Relaxed structures: Fm-3m RbBr(100) on P63/mmc WSe2(0001)

5 cells of RbBr(100) on 12 of WSe2(0001), with [001] along [11-20]; the film is strained by +0.0% and −3.8% in the plane and +0.5% along its normal. The learned potential PET-MAD placed the film on the substrate, for up to three pairs of terminations. DFT then relaxed up to 6 Å on each side of the interface, with the rest of the substrate held and the rest of the film rigid, and the same atoms of each slab alone.

The interface (30 Br, 30 Rb, 96 Se and 48 W atoms), relaxed in r2SCAN+rVV10:
204
Lattice="6.5986 0 0 -3.2993 17.1438 0 0 0 57.6" pbc="T T F"
Se 1.656 0.946 6.873
Se 4.955 0.946 6.873
Se 0.006 3.803 6.873
Se 3.306 3.803 6.873
Se 1.656 6.66 6.873
Se 4.955 6.66 6.873
Se 0.006 9.517 6.873
Se 3.306 9.517 6.873
Se -1.643 12.375 6.873
Se 1.656 12.375 6.873
Se 0.006 15.232 6.873
Se 3.306 15.232 6.873
W 0.004 1.898 8.537
W 3.303 1.898 8.537
W 1.653 4.755 8.537
W 4.953 4.755 8.537
W 0.004 7.613 8.537
W 3.303 7.613 8.537
W -1.646 10.47 8.537
W 1.653 10.47 8.537
W 0.004 13.327 8.537
W 3.303 13.327 8.537
W -1.646 16.185 8.537
W 1.653 16.185 8.537
Se 1.653 0.945 10.197
Se 4.953 0.945 10.197
Se 0.004 3.802 10.197
Se 3.303 3.802 10.197
Se 1.653 6.66 10.197
Se 4.953 6.66 10.197
Se 0.004 9.517 10.197
Se 3.303 9.517 10.197
Se -1.646 12.374 10.197
Se 1.654 12.374 10.197
Se 0.004 15.232 10.197
Se 3.303 15.232 10.197
Se 0 1.905 13.514
Se 3.299 1.905 13.514
Se 1.65 4.762 13.514
Se 4.949 4.762 13.514
Se 0 7.619 13.514
Se 3.299 7.619 13.514
Se -1.65 10.477 13.514
Se 1.65 10.477 13.514
Se 0 13.334 13.514
Se 3.299 13.334 13.514
Se -1.65 16.191 13.514
Se 1.65 16.191 13.514
W 1.65 0.952 15.18
W 4.949 0.952 15.18
W 0 3.81 15.18
W 3.299 3.81 15.18
W 1.65 6.667 15.18
W 4.949 6.667 15.18
W 0 9.524 15.18
W 3.299 9.524 15.18
W -1.65 12.382 15.18
W 1.65 12.382 15.18
W 0 15.239 15.18
W 3.299 15.239 15.18
Se 0 1.905 16.846
Se 3.299 1.905 16.846
Se 1.65 4.762 16.846
Se 4.949 4.762 16.846
Se 0 7.619 16.846
Se 3.299 7.619 16.846
Se -1.65 10.477 16.846
Se 1.65 10.477 16.846
Se 0 13.334 16.846
Se 3.299 13.334 16.846
Se -1.65 16.191 16.846
Se 1.65 16.191 16.846
Se 1.65 0.952 20.055
Se 4.949 0.952 20.055
Se 0 3.81 20.055
Se 3.299 3.81 20.055
Se 1.65 6.667 20.055
Se 4.949 6.667 20.055
Se 0 9.524 20.055
Se 3.299 9.524 20.055
Se -1.65 12.382 20.055
Se 1.65 12.382 20.055
Se 0 15.239 20.055
Se 3.299 15.239 20.055
W 0 1.905 21.721
W 3.299 1.905 21.721
W 1.65 4.762 21.721
W 4.949 4.762 21.721
W 0 7.619 21.721
W 3.299 7.619 21.721
W -1.65 10.477 21.721
W 1.65 10.477 21.721
W 0 13.334 21.721
W 3.299 13.334 21.721
W -1.65 16.191 21.721
W 1.65 16.191 21.721
Se 1.65 0.952 23.388
Se 4.949 0.952 23.388
Se 0 3.81 23.388
Se 3.299 3.81 23.388
Se 1.65 6.667 23.388
Se 4.949 6.667 23.388
Se 0 9.524 23.388
Se 3.299 9.524 23.388
Se -1.65 12.382 23.388
Se 1.65 12.382 23.388
Se 0 15.239 23.388
Se 3.299 15.239 23.388
Se -0.005 13.329 26.644
Se 3.287 13.329 26.644
Se -1.658 16.197 26.635
Se 1.641 16.202 26.648
Se -0.011 1.918 26.662
Se 3.293 1.918 26.662
Se 1.641 4.771 26.686
Se 4.94 4.77 26.688
Se -0.007 7.614 26.692
Se 3.288 7.614 26.692
Se -1.658 10.464 26.664
Se 1.641 10.468 26.675
W 1.641 0.949 28.315
W 4.94 0.957 28.326
W -0.007 3.808 28.347
W 3.288 3.808 28.347
W -0.013 9.527 28.345
W 3.294 9.527 28.345
W -1.659 12.384 28.309
W 1.641 12.388 28.324
W -0.014 15.239 28.303
W 3.296 15.239 28.303
W 1.641 6.667 28.366
W 4.94 6.671 28.359
Se -0.003 1.89 29.997
Se 3.284 1.89 29.997
Se 1.641 4.752 30.02
Se 4.94 4.755 30.015
Se -0.009 7.629 30.028
Se 3.29 7.629 30.028
Se -1.659 10.499 29.997
Se 1.641 10.494 30
Se -0.015 13.344 29.978
Se 3.296 13.344 29.978
Se -1.659 16.185 29.969
Se 1.641 16.182 29.969
Rb 1.639 2.757 33.459
Br 4.938 2.756 33.471
Br 1.641 6.189 33.503
Rb 4.941 6.187 33.465
Rb 1.642 9.589 33.548
Rb -1.659 13.022 33.461
Br 1.64 13.025 33.496
Br -1.657 9.581 33.551
Br -1.66 16.473 33.587
Rb 1.639 16.469 33.586
Br 1.639 2.74 36.907
Rb 4.938 2.748 36.914
Rb 1.641 6.166 36.926
Br 4.94 6.169 36.912
Rb -1.658 9.596 36.949
Br -1.66 13.025 36.907
Rb 1.64 13.025 36.924
Br 1.642 9.598 36.95
Rb -1.661 16.455 36.966
Br 1.639 16.458 36.968
Rb 1.64 2.737 40.368
Br 4.94 2.737 40.368
Br 1.64 6.166 40.368
Rb 4.94 6.166 40.368
Br -1.659 9.595 40.368
Rb 1.64 9.595 40.368
Rb -1.659 13.024 40.368
Br 1.64 13.024 40.368
Br -1.659 16.453 40.368
Rb 1.64 16.453 40.368
Br 1.64 2.737 43.813
Rb 4.94 2.737 43.813
Rb 1.64 6.166 43.813
Br 4.94 6.166 43.813
Rb -1.659 9.595 43.813
Br 1.64 9.595 43.813
Br -1.659 13.024 43.813
Rb 1.64 13.024 43.813
Rb -1.659 16.453 43.813
Br 1.64 16.453 43.813
Rb 1.649 2.744 47.265
Br 4.948 2.743 47.26
Br 1.649 6.172 47.26
Rb 4.948 6.173 47.265
Br -1.65 9.601 47.26
Rb 1.649 9.601 47.265
Rb -1.651 13.03 47.265
Br 1.649 13.029 47.26
Br -1.65 16.458 47.26
Rb 1.649 16.459 47.265
Br 1.641 2.742 50.692
Rb 4.94 2.74 50.691
Rb 1.641 6.169 50.691
Br 4.94 6.171 50.692
Rb -1.658 9.598 50.691
Br 1.641 9.6 50.692
Br -1.658 13.028 50.692
Rb 1.641 13.027 50.691
Rb -1.658 16.455 50.691
Br 1.641 16.457 50.692

The strained slab of Fm-3m RbBr(100) alone (30 Br and 30 Rb atoms), relaxed in r2SCAN+rVV10:
60
Lattice="6.5986 0 0 -3.2993 17.1438 0 0 0 30.24" pbc="T T F"
Rb 1.642 2.741 6.526
Br 4.942 2.746 6.526
Br 1.643 6.172 6.525
Rb 4.942 6.172 6.526
Br -1.657 9.607 6.515
Rb 1.643 9.6 6.544
Rb -1.658 13.031 6.512
Br 1.641 13.032 6.527
Br -1.658 16.461 6.514
Rb 1.642 16.459 6.545
Br 1.645 2.733 9.957
Rb 4.944 2.739 9.951
Rb 1.645 6.159 9.954
Br 4.944 6.17 9.956
Rb -1.654 9.597 9.95
Br 1.645 9.592 9.967
Br -1.656 13.024 9.953
Rb 1.644 13.022 9.953
Rb -1.655 16.447 9.95
Br 1.644 16.454 9.965
Rb 1.641 2.729 13.404
Br 4.941 2.729 13.404
Br 1.641 6.158 13.404
Rb 4.941 6.158 13.404
Br -1.658 9.587 13.404
Rb 1.641 9.587 13.404
Rb -1.658 13.015 13.404
Br 1.641 13.015 13.404
Br -1.658 16.444 13.404
Rb 1.641 16.444 13.404
Br 1.641 2.729 16.849
Rb 4.941 2.729 16.849
Rb 1.641 6.158 16.849
Br 4.941 6.158 16.849
Rb -1.658 9.587 16.849
Br 1.641 9.587 16.849
Br -1.658 13.015 16.849
Rb 1.641 13.015 16.849
Rb -1.658 16.444 16.849
Br 1.641 16.444 16.849
Rb 1.65 2.736 20.301
Br 4.949 2.735 20.296
Br 1.65 6.164 20.296
Rb 4.949 6.164 20.301
Br -1.649 9.592 20.296
Rb 1.65 9.593 20.301
Rb -1.65 13.022 20.301
Br 1.65 13.021 20.296
Br -1.649 16.45 20.296
Rb 1.65 16.451 20.301
Br 1.642 2.734 23.728
Rb 4.941 2.732 23.727
Rb 1.642 6.161 23.727
Br 4.941 6.162 23.728
Rb -1.657 9.589 23.727
Br 1.642 9.591 23.728
Br -1.657 13.02 23.728
Rb 1.642 13.018 23.727
Rb -1.657 16.447 23.727
Br 1.642 16.449 23.728
